Relaxed structures from a DFT study of Ru(tmm)(CO)3 adsorbed on Ru(0001) precovered with 3.1 tmm per nm²

They can include metastable forms and reference structures, such as a clean host or a free molecule. Learned potentials proposed many of the starting structures, and made any amorphous part.

A slab (C20H30Ru100), relaxed in rev-vdW-DF2 with the first 50 atoms held:
150
Lattice="13.5531 0 0 -6.7765 11.7373 0 0 0 25" pbc="T T F"
Ru 0 1.565 6
Ru 2.711 1.565 6
Ru 5.421 1.565 6
Ru 8.132 1.565 6
Ru 10.842 1.565 6
Ru -1.355 3.912 6
Ru 1.355 3.912 6
Ru 4.066 3.912 6
Ru 6.777 3.912 6
Ru 9.487 3.912 6
Ru -2.711 6.26 6
Ru 0 6.26 6
Ru 2.711 6.26 6
Ru 5.421 6.26 6
Ru 8.132 6.26 6
Ru -4.066 8.607 6
Ru -1.355 8.607 6
Ru 1.355 8.607 6
Ru 4.066 8.607 6
Ru 6.776 8.607 6
Ru -5.421 10.955 6
Ru -2.711 10.955 6
Ru 0 10.955 6
Ru 2.711 10.955 6
Ru 5.421 10.955 6
Ru 1.355 0.782 8.138
Ru 4.066 0.782 8.138
Ru 6.777 0.782 8.138
Ru 9.487 0.782 8.138
Ru 12.198 0.782 8.138
Ru 0 3.13 8.138
Ru 2.711 3.13 8.138
Ru 5.421 3.13 8.138
Ru 8.132 3.13 8.138
Ru 10.843 3.13 8.138
Ru -1.355 5.477 8.138
Ru 1.355 5.477 8.138
Ru 4.066 5.477 8.138
Ru 6.777 5.477 8.138
Ru 9.487 5.477 8.138
Ru -2.711 7.825 8.138
Ru 0 7.825 8.138
Ru 2.711 7.825 8.138
Ru 5.421 7.825 8.138
Ru 8.132 7.825 8.138
Ru -4.066 10.172 8.138
Ru -1.355 10.172 8.138
Ru 1.355 10.172 8.138
Ru 4.066 10.172 8.138
Ru 6.777 10.172 8.138
Ru -0.002 1.577 10.268
Ru 2.718 1.573 10.263
Ru 5.41 1.568 10.262
Ru 8.127 1.571 10.271
Ru 10.848 1.579 10.265
Ru -1.357 3.915 10.261
Ru 1.352 3.907 10.285
Ru 4.068 3.902 10.263
Ru 6.772 3.917 10.284
Ru 9.494 3.918 10.28
Ru -2.711 6.26 10.263
Ru -0.009 6.264 10.281
Ru 2.707 6.254 10.271
Ru 5.432 6.256 10.268
Ru 8.133 6.258 10.262
Ru -4.065 8.598 10.281
Ru -1.359 8.608 10.263
Ru 1.34 8.605 10.265
Ru 4.05 8.607 10.257
Ru 6.787 8.595 10.265
Ru -0.01 10.947 10.268
Ru 5.429 10.941 10.257
Ru -5.417 10.956 10.272
Ru -2.705 10.955 10.286
Ru 2.716 10.967 10.259
Ru 1.354 0.771 12.303
Ru 6.787 0.786 12.303
Ru 9.472 0.805 12.302
Ru 8.133 3.134 12.316
Ru 1.35 5.474 12.317
Ru 4.058 5.483 12.303
Ru 2.701 7.801 12.302
Ru -4.062 10.168 12.317
Ru 4.067 10.172 12.281
Ru 6.803 10.172 12.304
Ru 12.201 0.709 12.364
Ru 4.021 0.769 12.377
Ru -0.003 3.075 12.371
Ru 5.456 3.096 12.378
Ru 10.831 3.07 12.364
Ru 2.72 3.174 12.378
Ru -1.349 5.463 12.38
Ru 6.727 5.507 12.369
Ru 9.471 5.475 12.379
Ru -2.704 7.834 12.38
Ru 0.056 7.842 12.365
Ru 5.358 7.861 12.364
Ru 8.086 7.863 12.364
Ru -1.306 10.196 12.372
Ru 1.419 10.207 12.364
C 10.846 2.312 14.419
C -0.147 2.4 14.445
C 6.209 5.96 14.441
C 0.673 8.216 14.431
C 7.422 8.215 14.424
C 12.197 0.212 14.523
C 3.656 0.949 14.509
C 12.15 1.638 14.466
C 4.064 2.343 14.499
C 5.475 2.688 14.508
C 3.059 3.392 14.509
C -1.474 5.509 14.531
C 9.569 5.537 14.53
C -2.721 6.248 14.512
C 6.183 7.428 14.466
C -2.705 7.697 14.531
C 4.926 8.104 14.525
C 0.611 9.681 14.471
C -0.672 10.394 14.451
C 1.825 10.433 14.526
H 10.019 1.629 14.687
H 1.674 7.834 14.705
H 7.252 9.272 14.698
H 2.609 0.782 14.799
H 0.7 1.769 14.756
H 6.143 1.864 14.799
H 3.437 4.382 14.802
H 5.237 5.546 14.751
H -0.544 11.441 14.766
H -1.567 4.506 14.937
H 9.587 4.527 14.943
H -0.609 6.028 14.948
H 8.745 6.117 14.937
H 4.056 7.53 14.862
H -1.793 8.12 14.944
H -3.59 8.186 14.941
H 4.932 9.147 14.857
H 2.724 9.905 14.858
H 4.514 11.432 14.852
H 1.761 11.471 14.869
H 6.353 11.485 14.864
H 4.327 0.257 15.023
H 2.125 3.155 15.023
H 10.769 3.21 15.042
H -0.135 3.342 15.008
H 5.737 3.614 15.024
H 7.016 5.474 15.005
H -0.077 7.707 15.045
H 8.237 7.822 15.041
H -1.499 9.934 15.007

A slab (C20H30Ru100), relaxed in rev-vdW-DF2 with the first 50 atoms held:
150
Lattice="13.5531 0 0 -6.7765 11.7373 0 0 0 25" pbc="T T F"
Ru 0 1.565 6
Ru 2.711 1.565 6
Ru 5.421 1.565 6
Ru 8.132 1.565 6
Ru 10.842 1.565 6
Ru -1.355 3.912 6
Ru 1.355 3.912 6
Ru 4.066 3.912 6
Ru 6.777 3.912 6
Ru 9.487 3.912 6
Ru -2.711 6.26 6
Ru 0 6.26 6
Ru 2.711 6.26 6
Ru 5.421 6.26 6
Ru 8.132 6.26 6
Ru -4.066 8.607 6
Ru -1.355 8.607 6
Ru 1.355 8.607 6
Ru 4.066 8.607 6
Ru 6.776 8.607 6
Ru -5.421 10.955 6
Ru -2.711 10.955 6
Ru 0 10.955 6
Ru 2.711 10.955 6
Ru 5.421 10.955 6
Ru 1.355 0.782 8.138
Ru 4.066 0.782 8.138
Ru 6.777 0.782 8.138
Ru 9.487 0.782 8.138
Ru 12.198 0.782 8.138
Ru 0 3.13 8.138
Ru 2.711 3.13 8.138
Ru 5.421 3.13 8.138
Ru 8.132 3.13 8.138
Ru 10.843 3.13 8.138
Ru -1.355 5.477 8.138
Ru 1.355 5.477 8.138
Ru 4.066 5.477 8.138
Ru 6.777 5.477 8.138
Ru 9.487 5.477 8.138
Ru -2.711 7.825 8.138
Ru 0 7.825 8.138
Ru 2.711 7.825 8.138
Ru 5.421 7.825 8.138
Ru 8.132 7.825 8.138
Ru -4.066 10.172 8.138
Ru -1.355 10.172 8.138
Ru 1.355 10.172 8.138
Ru 4.066 10.172 8.138
Ru 6.777 10.172 8.138
Ru -0.002 1.576 10.267
Ru 2.719 1.573 10.263
Ru 5.411 1.568 10.262
Ru 8.127 1.571 10.271
Ru 10.848 1.579 10.265
Ru -1.357 3.915 10.262
Ru 1.352 3.906 10.286
Ru 4.068 3.902 10.263
Ru 6.773 3.917 10.285
Ru 9.494 3.918 10.281
Ru -2.711 6.26 10.263
Ru -0.009 6.263 10.28
Ru 2.707 6.254 10.271
Ru 5.432 6.256 10.269
Ru 8.133 6.257 10.262
Ru -4.064 8.598 10.281
Ru -1.358 8.608 10.261
Ru 1.34 8.605 10.265
Ru 4.05 8.607 10.258
Ru 6.787 8.594 10.265
Ru -0.01 10.946 10.268
Ru 5.43 10.942 10.259
Ru -5.416 10.956 10.272
Ru -2.705 10.955 10.286
Ru 2.717 10.967 10.257
Ru 1.355 0.77 12.303
Ru 6.788 0.785 12.302
Ru 9.471 0.803 12.3
Ru 8.134 3.134 12.317
Ru 1.351 5.474 12.317
Ru 4.058 5.482 12.303
Ru 2.7 7.801 12.302
Ru -4.06 10.169 12.316
Ru 4.067 10.172 12.281
Ru 6.804 10.171 12.304
Ru 12.201 0.708 12.363
Ru 4.022 0.77 12.378
Ru -0.002 3.074 12.371
Ru 5.458 3.096 12.378
Ru 10.832 3.07 12.367
Ru 2.722 3.173 12.378
Ru -1.346 5.465 12.38
Ru 6.729 5.507 12.37
Ru 9.473 5.477 12.38
Ru -2.7 7.836 12.38
Ru 0.058 7.843 12.364
Ru 5.359 7.86 12.365
Ru 8.088 7.863 12.362
Ru -1.305 10.196 12.372
Ru 1.419 10.207 12.363
C 10.857 2.338 14.43
C -0.137 2.415 14.448
C 6.226 5.964 14.446
C 0.697 8.23 14.424
C 7.43 8.226 14.42
C -0.649 10.408 14.444
C 12.199 0.233 14.523
C 3.665 0.951 14.51
C 12.158 1.661 14.469
C 4.073 2.345 14.499
C 5.484 2.691 14.509
C 3.068 3.395 14.508
C -1.46 5.525 14.531
C 9.582 5.553 14.531
C -2.707 6.263 14.513
C 6.195 7.432 14.466
C -2.69 7.712 14.531
C 4.936 8.104 14.526
C 0.635 9.696 14.466
C 1.849 10.448 14.522
H 10.027 1.661 14.704
H 1.7 7.849 14.694
H 7.252 9.284 14.69
H 2.619 0.784 14.803
H 0.707 1.78 14.757
H 6.153 1.869 14.799
H 3.447 4.385 14.798
H 5.257 5.547 14.761
H -0.521 11.456 14.756
H -1.55 4.522 14.941
H 9.597 4.545 14.947
H -0.595 6.046 14.944
H 8.76 6.136 14.937
H 4.069 7.527 14.867
H -1.777 8.134 14.94
H -3.575 8.202 14.943
H 4.94 9.147 14.855
H 2.75 9.92 14.852
H 1.786 11.487 14.862
H 4.515 11.458 14.858
H 6.353 11.504 14.865
H 4.338 0.26 15.023
H 2.135 3.159 15.024
H 10.79 3.24 15.046
H -0.121 3.359 15.007
H 5.745 3.618 15.023
H 7.038 5.482 15.005
H -0.047 7.72 15.044
H 8.248 7.843 15.039
H -1.473 9.95 15.007

A slab (C20H30Ru100), relaxed in rev-vdW-DF2 with the first 50 atoms held:
150
Lattice="13.5531 0 0 -6.7765 11.7373 0 0 0 25" pbc="T T F"
Ru 0 1.565 6
Ru 2.711 1.565 6
Ru 5.421 1.565 6
Ru 8.132 1.565 6
Ru 10.842 1.565 6
Ru -1.355 3.912 6
Ru 1.355 3.912 6
Ru 4.066 3.912 6
Ru 6.777 3.912 6
Ru 9.487 3.912 6
Ru -2.711 6.26 6
Ru 0 6.26 6
Ru 2.711 6.26 6
Ru 5.421 6.26 6
Ru 8.132 6.26 6
Ru -4.066 8.607 6
Ru -1.355 8.607 6
Ru 1.355 8.607 6
Ru 4.066 8.607 6
Ru 6.776 8.607 6
Ru -5.421 10.955 6
Ru -2.711 10.955 6
Ru 0 10.955 6
Ru 2.711 10.955 6
Ru 5.421 10.955 6
Ru 1.355 0.782 8.138
Ru 4.066 0.782 8.138
Ru 6.777 0.782 8.138
Ru 9.487 0.782 8.138
Ru 12.198 0.782 8.138
Ru 0 3.13 8.138
Ru 2.711 3.13 8.138
Ru 5.421 3.13 8.138
Ru 8.132 3.13 8.138
Ru 10.843 3.13 8.138
Ru -1.355 5.477 8.138
Ru 1.355 5.477 8.138
Ru 4.066 5.477 8.138
Ru 6.777 5.477 8.138
Ru 9.487 5.477 8.138
Ru -2.711 7.825 8.138
Ru 0 7.825 8.138
Ru 2.711 7.825 8.138
Ru 5.421 7.825 8.138
Ru 8.132 7.825 8.138
Ru -4.066 10.172 8.138
Ru -1.355 10.172 8.138
Ru 1.355 10.172 8.138
Ru 4.066 10.172 8.138
Ru 6.777 10.172 8.138
Ru 0.009 1.552 10.257
Ru 2.716 1.566 10.272
Ru 5.428 1.565 10.286
Ru 8.122 1.557 10.268
Ru 10.849 1.578 10.258
Ru -1.349 3.927 10.265
Ru 1.353 3.925 10.267
Ru 4.074 3.921 10.263
Ru 6.766 3.916 10.262
Ru 9.483 3.919 10.271
Ru 5.423 6.249 10.263
Ru -2.704 6.266 10.28
Ru -0.001 6.263 10.261
Ru 2.708 6.254 10.285
Ru 8.128 6.264 10.285
Ru -4.065 8.606 10.263
Ru -1.356 8.608 10.263
Ru 1.347 8.611 10.281
Ru 4.063 8.602 10.271
Ru 6.787 8.603 10.269
Ru -5.411 10.942 10.265
Ru -2.709 10.946 10.281
Ru -0.003 10.956 10.262
Ru 2.696 10.953 10.265
Ru 5.406 10.954 10.258
Ru 1.382 0.783 12.303
Ru 4.072 0.779 12.317
Ru 12.199 0.783 12.281
Ru 2.709 3.119 12.303
Ru 8.143 3.134 12.302
Ru 10.828 3.152 12.301
Ru 9.49 5.482 12.316
Ru 2.707 7.821 12.317
Ru 5.413 7.83 12.304
Ru 4.056 10.149 12.302
Ru 6.827 0.806 12.373
Ru 9.552 0.818 12.362
Ru 0.004 3.058 12.364
Ru 5.378 3.117 12.377
Ru -1.365 5.417 12.365
Ru 1.354 5.423 12.37
Ru 6.813 5.444 12.377
Ru 4.077 5.521 12.379
Ru -2.724 7.823 12.379
Ru 0.009 7.811 12.379
Ru 8.084 7.855 12.37
Ru -4.11 10.211 12.364
Ru -1.345 10.183 12.381
Ru 1.413 10.191 12.364
Ru 6.714 10.209 12.364
C 7.474 1.007 14.45
C -1.341 4.662 14.422
C 1.218 4.743 14.442
C 7.584 8.303 14.446
C -4.759 10.559 14.427
C 2.048 10.569 14.425
C 8.758 0.297 14.468
C 9.971 1.051 14.523
C 0.004 2.557 14.524
C 5.019 3.295 14.51
C -0.04 3.983 14.465
C 5.427 4.689 14.499
C 6.838 5.033 14.508
C 4.423 5.739 14.509
C -2.614 7.886 14.531
C -0.104 7.858 14.531
C -1.351 8.597 14.513
C 7.557 9.77 14.469
C -1.334 10.046 14.532
C 6.299 10.445 14.527
H -2.172 3.983 14.693
H 3.053 10.191 14.693
H -4.931 11.617 14.7
H 7.599 2.054 14.764
H 3.973 3.128 14.802
H 2.064 4.11 14.752
H 7.506 4.209 14.796
H 4.803 6.729 14.799
H 6.614 7.888 14.76
H 10.872 0.524 14.853
H -0.903 2.041 14.854
H 0.936 2.091 14.862
H 9.907 2.09 14.865
H -2.596 6.876 14.944
H -0.195 6.854 14.938
H 0.762 8.377 14.945
H -3.437 8.466 14.938
H 5.431 9.869 14.866
H -2.217 10.535 14.946
H -0.42 10.467 14.942
H 6.306 11.487 14.861
H 6.649 0.545 15.007
H 5.692 2.604 15.022
H 3.49 5.503 15.025
H -1.412 5.562 15.041
H 1.232 5.684 15.006
H 7.102 5.958 15.025
H 8.395 7.818 15.005
H 1.306 10.057 15.045
H -3.943 10.168 15.043

A slab (C20H30Ru100), relaxed in rev-vdW-DF2 with the first 50 atoms held:
150
Lattice="13.5531 0 0 -6.7765 11.7373 0 0 0 25" pbc="T T F"
Ru 0 1.565 6
Ru 2.711 1.565 6
Ru 5.421 1.565 6
Ru 8.132 1.565 6
Ru 10.842 1.565 6
Ru -1.355 3.912 6
Ru 1.355 3.912 6
Ru 4.066 3.912 6
Ru 6.777 3.912 6
Ru 9.487 3.912 6
Ru -2.711 6.26 6
Ru 0 6.26 6
Ru 2.711 6.26 6
Ru 5.421 6.26 6
Ru 8.132 6.26 6
Ru -4.066 8.607 6
Ru -1.355 8.607 6
Ru 1.355 8.607 6
Ru 4.066 8.607 6
Ru 6.776 8.607 6
Ru -5.421 10.955 6
Ru -2.711 10.955 6
Ru 0 10.955 6
Ru 2.711 10.955 6
Ru 5.421 10.955 6
Ru 1.355 0.782 8.138
Ru 4.066 0.782 8.138
Ru 6.777 0.782 8.138
Ru 9.487 0.782 8.138
Ru 12.198 0.782 8.138
Ru 0 3.13 8.138
Ru 2.711 3.13 8.138
Ru 5.421 3.13 8.138
Ru 8.132 3.13 8.138
Ru 10.843 3.13 8.138
Ru -1.355 5.477 8.138
Ru 1.355 5.477 8.138
Ru 4.066 5.477 8.138
Ru 6.777 5.477 8.138
Ru 9.487 5.477 8.138
Ru -2.711 7.825 8.138
Ru 0 7.825 8.138
Ru 2.711 7.825 8.138
Ru 5.421 7.825 8.138
Ru 8.132 7.825 8.138
Ru -4.066 10.172 8.138
Ru -1.355 10.172 8.138
Ru 1.355 10.172 8.138
Ru 4.066 10.172 8.138
Ru 6.777 10.172 8.138
Ru 6.765 3.906 10.245
Ru 0.006 1.553 10.271
Ru 2.705 1.563 10.272
Ru 5.431 1.564 10.285
Ru 8.134 1.552 10.274
Ru 10.838 1.56 10.285
Ru -1.366 3.916 10.28
Ru 1.356 3.905 10.26
Ru 4.076 3.911 10.257
Ru 9.495 3.909 10.258
Ru -2.703 6.254 10.264
Ru -0.005 6.268 10.276
Ru 2.721 6.263 10.26
Ru 5.411 6.258 10.268
Ru 8.137 6.268 10.256
Ru -4.075 8.603 10.271
Ru -1.355 8.61 10.256
Ru 1.356 8.605 10.287
Ru 4.063 8.599 10.277
Ru 6.788 8.607 10.283
Ru -5.423 10.948 10.263
Ru -2.717 10.95 10.284
Ru 0.005 10.95 10.265
Ru 2.705 10.956 10.263
Ru 5.427 10.95 10.265
Ru 4.088 0.752 12.308
Ru 12.194 0.798 12.308
Ru -0.03 3.103 12.308
Ru 8.101 3.14 12.318
Ru 10.864 3.116 12.317
Ru 2.645 3.171 12.347
Ru 6.801 5.39 12.304
Ru 1.371 5.466 12.275
Ru -2.693 7.835 12.316
Ru 2.732 7.826 12.33
Ru 5.391 7.842 12.318
Ru 4.084 10.148 12.309
Ru -1.365 10.172 12.316
Ru 1.36 0.781 12.369
Ru 6.784 0.776 12.383
Ru 9.527 0.795 12.37
Ru 5.366 3.082 12.369
Ru -1.317 5.442 12.371
Ru 4.085 5.493 12.385
Ru 9.543 5.472 12.362
Ru 8.087 7.765 12.375
Ru -4.07 10.145 12.382
Ru 1.394 10.175 12.37
Ru 6.756 10.162 12.389
Ru -0.01 7.813 12.454
C 7.361 4.606 14.24
C -1.27 8.13 14.306
C 4.717 2.878 14.44
H 7.932 3.644 14.387
C 8.22 5.762 14.409
C 7.675 7.119 14.447
C 1.047 7.225 14.389
C 8.334 0.085 14.516
C 1.38 0.618 14.518
C 7.036 0.73 14.534
C 9.554 0.856 14.537
C 2.344 3.645 14.451
C 3.749 3.976 14.476
C 9.62 5.547 14.533
C -0.868 5.609 14.488
C -0.377 6.992 14.462
H -2.349 7.906 14.462
C -4.186 10.198 14.546
C 1.612 10.376 14.514
C -5.456 10.91 14.524
C 4.13 5.375 14.553
H 1.642 6.333 14.599
C 6.801 10.267 14.558
H 4.259 1.903 14.681
H 1.687 4.48 14.71
H 6.605 7.161 14.703
H -0.11 4.9 14.839
H 1.478 8.114 14.846
H -1.012 9.081 14.787
H 10.438 0.336 14.925
H 2.326 0.995 14.918
H 0.504 1.13 14.936
H 9.471 1.883 14.911
H 6.465 4.573 14.854
H 9.939 4.576 14.924
H -3.376 6.394 14.932
H 2.569 9.954 14.856
H -3.355 10.795 14.944
H 5.995 10.917 14.92
H 6.226 0.12 14.957
H 7.049 1.74 14.952
H 2.044 2.741 14.974
H 5.117 5.601 14.953
H 3.382 6.029 15.008
H -4.2 9.193 14.971
H 6.75 9.269 14.992
H 0.752 9.912 15.009
H 5.614 3.013 15.051
H -1.783 5.455 15.055
H 8.251 7.801 15.084

A slab (C27H36O3Ru101), relaxed in rev-vdW-DF2 with the first 50 atoms held:
167
Lattice="13.5531 0 0 -6.7765 11.7373 0 0 0 27.5" pbc="T T F"
Ru 0 1.565 6
Ru 2.711 1.565 6
Ru 5.421 1.565 6
Ru 8.132 1.565 6
Ru 10.842 1.565 6
Ru -1.355 3.912 6
Ru 1.355 3.912 6
Ru 4.066 3.912 6
Ru 6.777 3.912 6
Ru 9.487 3.912 6
Ru -2.711 6.26 6
Ru 0 6.26 6
Ru 2.711 6.26 6
Ru 5.421 6.26 6
Ru 8.132 6.26 6
Ru -4.066 8.607 6
Ru -1.355 8.607 6
Ru 1.355 8.607 6
Ru 4.066 8.607 6
Ru 6.776 8.607 6
Ru -5.421 10.955 6
Ru -2.711 10.955 6
Ru 0 10.955 6
Ru 2.711 10.955 6
Ru 5.421 10.955 6
Ru 1.355 0.782 8.138
Ru 4.066 0.782 8.138
Ru 6.777 0.782 8.138
Ru 9.487 0.782 8.138
Ru 12.198 0.782 8.138
Ru 0 3.13 8.138
Ru 2.711 3.13 8.138
Ru 5.421 3.13 8.138
Ru 8.132 3.13 8.138
Ru 10.843 3.13 8.138
Ru -1.355 5.477 8.138
Ru 1.355 5.477 8.138
Ru 4.066 5.477 8.138
Ru 6.777 5.477 8.138
Ru 9.487 5.477 8.138
Ru -2.711 7.825 8.138
Ru 0 7.825 8.138
Ru 2.711 7.825 8.138
Ru 5.421 7.825 8.138
Ru 8.132 7.825 8.138
Ru -4.066 10.172 8.138
Ru -1.355 10.172 8.138
Ru 1.355 10.172 8.138
Ru 4.066 10.172 8.138
Ru 6.777 10.172 8.138
Ru 0.009 1.552 10.259
Ru 2.716 1.566 10.272
Ru 5.427 1.565 10.285
Ru 8.121 1.557 10.267
Ru 10.85 1.578 10.255
Ru -1.349 3.927 10.267
Ru 1.353 3.924 10.268
Ru 4.074 3.92 10.262
Ru 6.766 3.916 10.261
Ru 9.484 3.919 10.271
Ru 5.423 6.25 10.262
Ru -2.704 6.266 10.281
Ru -0.001 6.262 10.262
Ru 2.708 6.255 10.284
Ru 8.128 6.265 10.286
Ru -4.065 8.605 10.264
Ru -1.356 8.607 10.264
Ru 1.347 8.611 10.279
Ru 4.063 8.602 10.272
Ru 6.787 8.603 10.269
Ru -5.411 10.942 10.266
Ru -2.709 10.946 10.282
Ru -0.004 10.956 10.261
Ru 2.695 10.952 10.263
Ru 5.406 10.954 10.26
Ru 1.382 0.784 12.303
Ru 4.072 0.778 12.317
Ru 12.198 0.784 12.282
Ru 2.709 3.118 12.303
Ru 8.141 3.134 12.3
Ru 10.827 3.151 12.301
Ru 9.491 5.482 12.317
Ru 2.709 7.821 12.318
Ru 5.412 7.829 12.305
Ru 4.052 10.149 12.305
Ru 6.827 0.806 12.373
Ru 9.548 0.82 12.356
Ru 0.003 3.057 12.365
Ru 5.379 3.114 12.377
Ru -1.364 5.418 12.368
Ru 1.357 5.423 12.371
Ru 6.816 5.442 12.376
Ru 4.08 5.517 12.374
Ru -2.723 7.824 12.382
Ru 0.011 7.813 12.379
Ru 8.083 7.855 12.372
Ru -4.11 10.21 12.365
Ru -1.344 10.184 12.381
Ru 1.413 10.192 12.36
Ru 6.715 10.21 12.364
C 7.487 1.019 14.447
C -1.325 4.689 14.434
C 1.233 4.756 14.446
C -4.744 10.555 14.432
C 2.082 10.597 14.404
C 8.78 0.325 14.459
C 9.987 1.087 14.511
C 0.008 2.576 14.527
C 5.031 3.267 14.513
C -0.028 4.003 14.471
C 5.447 4.656 14.493
C 6.857 5.008 14.502
C 4.449 5.711 14.495
C -2.61 7.893 14.534
C -0.098 7.88 14.529
C 7.585 8.304 14.453
C -1.351 8.61 14.513
C 7.568 9.773 14.472
C -1.328 10.058 14.533
C 6.318 10.462 14.525
H -2.158 4.019 14.715
H 3.094 10.234 14.665
H -4.912 11.612 14.707
H 10.894 0.569 14.835
H 7.603 2.067 14.762
H 3.983 3.111 14.805
H 2.078 4.119 14.753
H 7.532 4.189 14.79
H 4.845 6.694 14.777
H 6.612 7.891 14.764
H -0.899 2.066 14.867
H 0.939 2.107 14.864
H 9.917 2.126 14.854
H -2.587 6.883 14.946
H 0.757 8.426 14.928
H -3.436 8.468 14.943
H 5.441 9.898 14.861
H -0.409 10.471 14.941
H -2.205 10.556 14.949
H 6.333 11.502 14.862
H 6.673 0.547 15.012
H 5.697 2.569 15.024
H 3.519 5.49 15.026
H -1.381 5.595 15.046
H 1.253 5.698 15.009
H 7.114 5.935 15.022
H -0.169 6.881 14.95
H 8.393 7.815 15.012
H 1.354 10.074 15.033
H -3.929 10.159 15.046
H 4.17 8.502 15.86
H 2.444 7.905 16.127
C 3.408 8.168 16.565
O 11.583 0.141 17.392
H 5.835 8.347 17.678
C 3.823 7.51 17.771
C 4.208 10.97 17.776
O 0.427 10.44 17.872
C 1.497 10.076 18.1
H 1.781 6.967 18.309
C 5.037 8.013 18.344
Ru 3.274 9.422 18.415
C 2.763 7.24 18.698
H 5.352 7.648 19.323
H 3.011 6.855 19.688
C 3.376 9.871 20.282
O 3.447 10.098 21.409

A slab (C27H36O3Ru101), relaxed in rev-vdW-DF2 with the first 50 atoms held:
167
Lattice="13.5531 0 0 -6.7765 11.7373 0 0 0 27.5" pbc="T T F"
Ru 0 1.565 6
Ru 2.711 1.565 6
Ru 5.421 1.565 6
Ru 8.132 1.565 6
Ru 10.842 1.565 6
Ru -1.355 3.912 6
Ru 1.355 3.912 6
Ru 4.066 3.912 6
Ru 6.777 3.912 6
Ru 9.487 3.912 6
Ru -2.711 6.26 6
Ru 0 6.26 6
Ru 2.711 6.26 6
Ru 5.421 6.26 6
Ru 8.132 6.26 6
Ru -4.066 8.607 6
Ru -1.355 8.607 6
Ru 1.355 8.607 6
Ru 4.066 8.607 6
Ru 6.776 8.607 6
Ru -5.421 10.955 6
Ru -2.711 10.955 6
Ru 0 10.955 6
Ru 2.711 10.955 6
Ru 5.421 10.955 6
Ru 1.355 0.782 8.138
Ru 4.066 0.782 8.138
Ru 6.777 0.782 8.138
Ru 9.487 0.782 8.138
Ru 12.198 0.782 8.138
Ru 0 3.13 8.138
Ru 2.711 3.13 8.138
Ru 5.421 3.13 8.138
Ru 8.132 3.13 8.138
Ru 10.843 3.13 8.138
Ru -1.355 5.477 8.138
Ru 1.355 5.477 8.138
Ru 4.066 5.477 8.138
Ru 6.777 5.477 8.138
Ru 9.487 5.477 8.138
Ru -2.711 7.825 8.138
Ru 0 7.825 8.138
Ru 2.711 7.825 8.138
Ru 5.421 7.825 8.138
Ru 8.132 7.825 8.138
Ru -4.066 10.172 8.138
Ru -1.355 10.172 8.138
Ru 1.355 10.172 8.138
Ru 4.066 10.172 8.138
Ru 6.777 10.172 8.138
Ru 0.009 1.552 10.259
Ru 2.715 1.566 10.272
Ru 5.427 1.565 10.285
Ru 8.122 1.557 10.268
Ru 10.85 1.578 10.257
Ru -1.349 3.927 10.266
Ru 1.353 3.924 10.268
Ru 4.074 3.92 10.261
Ru 6.766 3.916 10.261
Ru 9.484 3.919 10.271
Ru -2.703 6.266 10.281
Ru -0.001 6.263 10.262
Ru 2.707 6.255 10.284
Ru 5.423 6.25 10.262
Ru 8.128 6.265 10.285
Ru -4.065 8.605 10.263
Ru -1.355 8.607 10.264
Ru 1.347 8.611 10.28
Ru 4.063 8.602 10.272
Ru 6.787 8.604 10.269
Ru -5.411 10.942 10.266
Ru -2.709 10.946 10.281
Ru -0.004 10.955 10.261
Ru 2.695 10.952 10.265
Ru 5.405 10.954 10.259
Ru 1.382 0.783 12.304
Ru 4.071 0.779 12.317
Ru 12.198 0.784 12.281
Ru 2.71 3.119 12.303
Ru 8.142 3.133 12.301
Ru 10.828 3.151 12.301
Ru 9.491 5.482 12.317
Ru 2.708 7.821 12.318
Ru 5.413 7.829 12.305
Ru 4.054 10.149 12.304
Ru 6.827 0.807 12.371
Ru 9.551 0.819 12.362
Ru 0.004 3.058 12.365
Ru 5.378 3.114 12.377
Ru -1.364 5.418 12.367
Ru 1.356 5.424 12.371
Ru 6.816 5.441 12.375
Ru 4.08 5.517 12.37
Ru -2.726 7.825 12.381
Ru 0.01 7.814 12.381
Ru 8.082 7.855 12.371
Ru -4.112 10.21 12.365
Ru -1.347 10.184 12.38
Ru 1.411 10.192 12.363
Ru 6.714 10.21 12.365
C 7.48 1.025 14.444
C -1.333 4.687 14.432
C 1.225 4.766 14.446
C 7.566 8.306 14.446
C -4.763 10.557 14.428
C 2.057 10.594 14.414
C 8.767 0.322 14.463
C 9.98 1.074 14.522
C 0.012 2.581 14.527
C 5.028 3.269 14.513
C -0.033 4.008 14.47
C 5.451 4.657 14.491
C 6.861 5.006 14.502
C 4.453 5.711 14.489
C -2.626 7.894 14.534
C -0.115 7.884 14.53
C -1.368 8.612 14.513
C 7.548 9.774 14.47
C -1.347 10.061 14.533
C 6.297 10.462 14.526
H -2.164 4.012 14.709
H 3.064 10.222 14.676
H -4.931 11.615 14.703
H 7.601 2.072 14.76
H 3.98 3.119 14.807
H 2.069 4.135 14.762
H 7.535 4.187 14.791
H 4.842 6.695 14.78
H 6.593 7.893 14.756
H 10.881 0.547 14.853
H -0.895 2.067 14.862
H 0.944 2.119 14.868
H 9.916 2.114 14.861
H -2.601 6.884 14.945
H -0.189 6.883 14.948
H 0.739 8.427 14.936
H -3.455 8.466 14.941
H 5.42 9.897 14.858
H -0.429 10.476 14.942
H -2.227 10.558 14.944
H 6.312 11.505 14.859
H 6.66 0.558 15.004
H 5.692 2.57 15.025
H 3.519 5.482 15.007
H -1.397 5.591 15.045
H 1.233 5.708 15.011
H 7.119 5.933 15.021
H 8.369 7.816 15.013
H 1.324 10.079 15.044
H -3.95 10.162 15.044
H 2.57 7.551 15.809
H 4.131 8.522 15.982
C 3.247 8.101 16.465
O 2.801 4.246 17.593
C 2.727 8.755 17.632
H 0.945 7.501 17.694
O 6.691 6.7 17.802
C 3.152 5.3 17.904
H 4.613 9.773 18.035
C 5.572 6.817 18.053
C 1.669 8.053 18.296
Ru 3.702 7.072 18.398
C 3.726 9.327 18.488
H 1.309 8.425 19.256
H 3.427 9.734 19.454
C 3.751 6.764 20.295
O 3.763 6.618 21.438
